Relaxed crystal structures

NdPd2As2 (I4/mmm), relaxed in r2SCAN+rVV10:
{"group": "I4/mmm", "cell": {"a": 4.258, "c": 10.396}, "sites": [["Nd", "2a", 0, 0, 0], ["Pd", "4d", 0, 0.5, 0.25], ["As", "4e", 0, 0, 0.3808]]}

Nd3TiAs5 (P63/mcm), relaxed in r2SCAN+rVV10:
{"group": "P6_3/mcm", "cell": {"a": 8.824, "c": 5.888}, "sites": [["Nd", "6g", 0.619, 0, 0.25], ["Ti", "2b", 0, 0, 0], ["As", "6g", 0.2469, 0, 0.25], ["As", "4d", "1/3", "2/3", 0]]}

Nd3HfAs5 (P63/mcm), relaxed in r2SCAN+rVV10:
{"group": "P6_3/mcm", "cell": {"a": 8.915, "c": 5.954}, "sites": [["Nd", "6g", 0.6181, 0, 0.25], ["Hf", "2b", 0, 0, 0], ["As", "6g", 0.2554, 0, 0.25], ["As", "4d", "1/3", "2/3", 0]]}

K3Pd2As4 (Amm2), relaxed in r2SCAN+rVV10:
{"group": "Amm2", "cell": {"a": 5.582, "b": 6.613, "c": 14.925}, "sites": [["K", "2a", 0, 0, 0.795], ["K", "2b", 0.5, 0, 0.2171], ["K", "2a", 0, 0, 0.4561], ["Pd", "4c", 0.2493, 0, 0.0102], ["As", "4d", 0, 0.1798, 0.1243], ["As", "4e", 0.5, 0.1827, 0.8974]]}

Nd4As5Te3 (Pm), relaxed in r2SCAN+rVV10:
{"group": "Pm", "cell": {"a": 7.577, "b": 4.051, "c": 10.203, "beta": 89.55}, "sites": [["Nd", "1a", 0.225, 0, 0.347], ["Nd", "1a", 0.7231, 0, 0.1509], ["Nd", "1b", 0.7999, 0.5, 0.6496], ["Nd", "1b", 0.2717, 0.5, 0.8276], ["As", "1a", 0.095, 0, 0.0328], ["As", "1a", 0.5957, 0, 0.4614], ["As", "1b", 0.9071, 0.5, 0.9561], ["As", "1b", 0.4011, 0.5, 0.5387], ["As", "1a", 0.1072, 0, 0.646], ["Te", "1a", 0.602, 0, 0.8433], ["Te", "1b", 0.9053, 0.5, 0.344], ["Te", "1b", 0.4018, 0.5, 0.1433]]}

K2PdAs (Cmcm), relaxed in r2SCAN+rVV10:
{"group": "Cmcm", "cell": {"a": 9.809, "b": 7.697, "c": 5.753}, "sites": [["K", "8g", 0.3289, 0.1502, 0.25], ["Pd", "4a", 0, 0, 0], ["As", "4c", 0, 0.2547, 0.25]]}

Na2PdAs (Cmcm), relaxed in r2SCAN+rVV10:
{"group": "Cmcm", "cell": {"a": 8.791, "b": 6.931, "c": 5.481}, "sites": [["Na", "8g", 0.3208, 0.1555, 0.25], ["Pd", "4a", 0, 0, 0], ["As", "4c", 0, 0.2885, 0.25]]}

K2PdAs (Cmcm), relaxed in PBEsol:
{"group": "Cmcm", "cell": {"a": 9.87, "b": 7.644, "c": 5.757}, "sites": [["K", "8g", 0.3284, 0.1514, 0.25], ["Pd", "4a", 0, 0, 0], ["As", "4c", 0, 0.254, 0.25]]}

K5Pd2As2 (Cmcm), relaxed in r2SCAN:
{"group": "Cmcm", "cell": {"a": 22.85, "b": 7.959, "c": 5.894}, "sites": [["K", "4c", 0, 0.1171, 0.25], ["K", "8g", 0.0862, 0.6503, 0.25], ["K", "8g", 0.2247, 0.6422, 0.25], ["Pd", "8e", 0.135, 0, 0], ["As", "8g", 0.1379, 0.2512, 0.25]]}

K5Pd2As2 (Cmcm), relaxed in r2SCAN+rVV10:
{"group": "Cmcm", "cell": {"a": 22.592, "b": 7.899, "c": 5.846}, "sites": [["K", "4c", 0, 0.1141, 0.25], ["K", "8g", 0.0848, 0.6502, 0.25], ["K", "8g", 0.2242, 0.6412, 0.25], ["Pd", "8e", 0.1353, 0, 0], ["As", "8g", 0.1379, 0.2534, 0.25]]}
